Relaxed crystal structures

CrB (Cmcm), no spin, relaxed in r2SCAN:
{"group": "Cmcm", "cell": {"a": 2.904, "b": 7.796, "c": 2.901}, "sites": [["Cr", "4c", 0, 0.1453, 0.25], ["B", "4c", 0, 0.435, 0.25]]}

Cr3ReB2 (Fmm2), relaxed in r2SCAN:
{"group": "Fmm2", "cell": {"a": 4.363, "b": 7.397, "c": 7.432}, "sites": [["Re", "4a", 0, 0, 0.168], ["Cr", "4a", 0, 0, 0.8359], ["Cr", "8c", 0, 0.3316, 0.0037], ["B", "8b", 0.25, 0.25, 0.2563]]}

Cr3OsB2 (Cm), relaxed in r2SCAN:
{"group": "Cm", "cell": {"a": 7.367, "b": 4.391, "c": 5.286, "beta": 133.92}, "sites": [["Cr", "2a", 0, 0, 0], ["Cr", "2a", 0.174, 0, 0.6696], ["Cr", "2a", 0.5239, 0, 0.6949], ["Os", "2a", 0.6788, 0, 0.342], ["B", "4b", 0.3404, 0.2223, 0.173]]}

Cr3ReB2 (Fdd2), relaxed in r2SCAN:
{"group": "Fdd2", "cell": {"a": 14.819, "b": 4.302, "c": 7.504}, "sites": [["Cr", "16b", 0.0835, -0.0022, 0], ["Re", "8a", 0, 0, 0.3331], ["Cr", "8a", 0, 0, 0.6655], ["B", "16b", 0.3745, 0.0066, 0.0014]]}

Cr3ReB2 (Fdd2), no spin, relaxed in r2SCAN:
{"group": "Fdd2", "cell": {"a": 14.791, "b": 4.278, "c": 7.468}, "sites": [["Cr", "16b", 0.0831, -0.0031, 0], ["Re", "8a", 0, 0, 0.3326], ["Cr", "8a", 0, 0, 0.6654], ["B", "16b", 0.3746, 0.0074, 0.0014]]}

Cr3ReB2 (Pma2), relaxed in r2SCAN:
{"group": "Pma2", "cell": {"a": 4.362, "b": 5.244, "c": 5.265}, "sites": [["Re", "2c", 0.25, 0.6658, 0.168], ["Cr", "2c", 0.25, 0.3258, 0.8296], ["Cr", "2c", 0.25, 0.8321, 0.6685], ["Cr", "2c", 0.25, 0.1613, 0.3431], ["B", "2a", 0, 0, 0.0004], ["B", "2b", 0, 0.5, 0.5089]]}

Cr4ReB3 (I4/mcm), relaxed in r2SCAN:
{"group": "I4/mcm", "cell": {"a": 5.603, "c": 10.004}, "sites": [["Re", "4c", 0, 0, 0], ["Cr", "16l", 0.1701, 0.6701, 0.1488], ["B", "4a", 0, 0, 0.25], ["B", "8h", 0.3857, 0.8857, 0]]}

Cr4FeB3 (I4/mcm), relaxed in r2SCAN:
{"group": "I4/mcm", "cell": {"a": 5.361, "c": 10.098}, "sites": [["Fe", "4c", 0, 0, 0], ["Cr", "16l", 0.1739, 0.6739, 0.1473], ["B", "4a", 0, 0, 0.25], ["B", "8h", 0.3816, 0.8816, 0]]}

Cr5ReB4 (Amm2), relaxed in r2SCAN:
{"group": "Amm2", "cell": {"a": 2.922, "b": 7.952, "c": 7.923}, "sites": [["Cr", "2a", 0, 0, 0], ["Cr", "4d", 0, 0.1744, 0.322], ["Cr", "4e", 0.5, 0.2455, 0.0732], ["Re", "2a", 0, 0, 0.6476], ["B", "2b", 0.5, 0, 0.2068], ["B", "2b", 0.5, 0, 0.4319], ["B", "4e", 0.5, 0.1191, 0.8297]]}

CrReB (Ima2), relaxed in r2SCAN:
{"group": "Ima2", "cell": {"a": 4.439, "b": 5.326, "c": 5.321}, "sites": [["Re", "4b", 0.25, 0.666, 0.167], ["Cr", "4b", 0.25, 0.332, 0.8352], ["B", "4a", 0, 0, 0.0065]]}
